Relaxed structures: Fm-3m ThGe(100) on Pnma TiSi(210)

5 cells of ThGe(100) on 2 of TiSi(210), with [031] along [1-20]; the film is strained by +3.9% and +1.4% in the plane and −0.4% along its normal. The learned potential PET-MAD placed the film on the substrate, for up to three pairs of terminations. DFT then relaxed up to 6 Å on each side of the interface, with the rest of the substrate held and the rest of the film rigid, and the same atoms of each slab alone.

The interface (20 Ge, 40 Si, 20 Th and 40 Ti atoms), relaxed in r2SCAN+rVV10:
120
Lattice="0 9.7399 0 -9.9762 0 0 0 0 35.84" pbc="T T F"
Si -9.239 1.668 6.954
Si -4.251 1.668 6.954
Si -8.221 6.538 6.953
Si -3.233 6.538 6.953
Ti -8.096 4.033 7.393
Ti -3.108 4.033 7.393
Ti -9.363 8.901 7.391
Ti -4.375 8.901 7.391
Si -5.653 3.433 7.667
Si -0.665 3.433 7.667
Si -6.817 8.303 7.665
Si -1.829 8.303 7.665
Ti -6.835 1.139 7.81
Ti -1.847 1.139 7.81
Ti -5.636 6.01 7.812
Ti -0.648 6.01 7.812
Si -9.316 4.338 9.537
Si -4.328 4.338 9.537
Si -8.144 9.208 9.535
Si -3.156 9.208 9.535
Ti -9.322 1.777 9.622
Ti -4.334 1.777 9.622
Ti -8.137 6.647 9.622
Ti -3.149 6.647 9.622
Ti -6.868 3.752 10.133
Ti -1.88 3.752 10.133
Ti -5.604 8.623 10.133
Ti -0.616 8.623 10.133
Si -6.733 1.203 10.313
Si -1.745 1.203 10.313
Si -5.738 6.073 10.313
Si -0.75 6.073 10.313
Si -8.204 2.121 11.928
Si -3.216 2.121 11.928
Si -9.254 6.991 11.928
Si -4.266 6.991 11.928
Ti -9.337 4.425 12.074
Ti -4.349 4.425 12.074
Ti -8.121 9.295 12.074
Ti -3.133 9.295 12.074
Ti -5.627 1.549 12.566
Ti -0.639 1.549 12.566
Ti -6.843 6.419 12.566
Ti -1.855 6.419 12.566
Si -6.782 3.86 12.676
Si -1.768 3.851 12.724
Si -5.718 8.719 12.697
Si -0.719 8.72 12.724
Si -3.205 4.806 14.349
Si -4.253 9.684 14.266
Si -8.199 4.811 14.357
Si -9.238 9.676 14.35
Ti -8.102 2.247 14.498
Ti -3.129 2.253 14.536
Ti -9.338 7.117 14.546
Ti -4.332 7.124 14.495
Ti -5.61 4.24 14.856
Ti -0.636 4.24 15.044
Ti -6.819 9.105 15
Ti -1.847 9.094 15.025
Si -5.658 1.686 15.113
Si -0.689 1.676 15.116
Si -6.756 6.54 15.144
Si -1.791 6.527 15.165
Ti -4.306 0.004 16.682
Ti -9.336 0.033 16.897
Si -9.319 2.599 16.871
Ti -3.166 4.822 16.89
Ti -8.159 4.928 16.939
Si -8.09 7.524 16.885
Si -3.161 7.428 16.953
Si -4.371 2.505 17.103
Ti -6.911 2.011 17.287
Ti -1.939 2.073 17.254
Si -5.754 4.38 17.298
Ti -5.56 6.918 17.419
Ti -0.53 6.954 17.354
Si -6.625 9.277 17.65
Si -1.866 9.305 17.621
Si -0.758 4.384 17.711
Ge -3.052 3.115 19.601
Ge -9.222 5.116 19.577
Th -4.235 0.186 19.726
Ge -7.096 1.194 19.843
Ge -0.926 8.838 19.756
Th -9.972 2.143 19.854
Th -2.315 6.088 19.905
Th -8.068 7.878 19.895
Th -6.095 4.09 20.032
Ge -5.19 6.992 19.983
Ge -4.128 0.178 22.78
Th -7.164 1.116 22.836
Ge -0.177 2.11 22.849
Th -3.133 3.086 22.792
Th -9.174 5.029 22.822
Th -1.16 8.938 22.84
Ge -6.159 4.053 22.935
Ge -2.143 6.005 22.872
Th -5.16 6.986 22.882
Ge -8.175 7.943 22.88
Th -4.158 0.161 25.845
Ge -7.152 1.137 25.849
Th -0.167 2.108 25.845
Ge -3.162 3.085 25.849
Th -6.153 4.056 25.845
Ge -9.147 5.033 25.849
Th -2.162 6.005 25.845
Ge -5.157 6.981 25.849
Th -8.148 7.952 25.845
Ge -1.166 8.929 25.849
Th -7.147 1.135 28.76
Th -3.157 3.083 28.76
Th -9.142 5.031 28.76
Th -5.152 6.979 28.76
Th -1.161 8.927 28.76
Ge -4.151 0.16 28.924
Ge -0.16 2.108 28.924
Ge -6.146 4.056 28.924
Ge -2.155 6.004 28.924
Ge -8.141 7.952 28.924

The strained slab of Fm-3m ThGe(100) alone (20 Ge and 20 Th atoms), relaxed in r2SCAN+rVV10:
40
Lattice="0 9.7399 0 -9.9762 0 0 0 0 22.4" pbc="T T F"
Ge -7.122 1.101 6.644
Ge -3.131 3.049 6.644
Ge -9.117 4.997 6.644
Ge -5.126 6.945 6.644
Ge -1.136 8.893 6.644
Th -4.13 0.127 6.79
Th -0.14 2.075 6.79
Th -6.126 4.023 6.79
Th -2.135 5.971 6.79
Th -8.121 7.919 6.79
Ge -4.133 0.128 9.711
Th -7.126 1.101 9.682
Ge -0.142 2.076 9.711
Th -3.136 3.049 9.682
Ge -6.128 4.024 9.711
Th -9.121 4.997 9.682
Ge -2.138 5.972 9.711
Th -5.131 6.945 9.682
Ge -8.123 7.92 9.711
Th -1.141 8.893 9.682
Th -4.133 0.125 12.698
Ge -7.127 1.102 12.702
Th -0.142 2.073 12.698
Ge -3.136 3.05 12.702
Th -6.128 4.021 12.698
Ge -9.122 4.998 12.702
Th -2.137 5.969 12.698
Ge -5.132 6.946 12.702
Th -8.123 7.917 12.698
Ge -1.141 8.894 12.702
Th -7.122 1.099 15.613
Th -3.131 3.047 15.613
Th -9.117 4.995 15.613
Th -5.127 6.943 15.613
Th -1.136 8.891 15.613
Ge -4.125 0.125 15.777
Ge -0.135 2.073 15.777
Ge -6.121 4.021 15.777
Ge -2.13 5.969 15.777
Ge -8.116 7.917 15.777
